Relaxed crystal structures

HfTiRe2 (Fm-3m), relaxed in r2SCAN:
{"group": "Fm-3m", "cell": {"a": 6.37}, "sites": [["Re", "8c", 0.25, 0.25, 0.25], ["Ti", "4a", 0, 0, 0], ["Hf", "4b", 0.5, 0.5, 0.5]]}
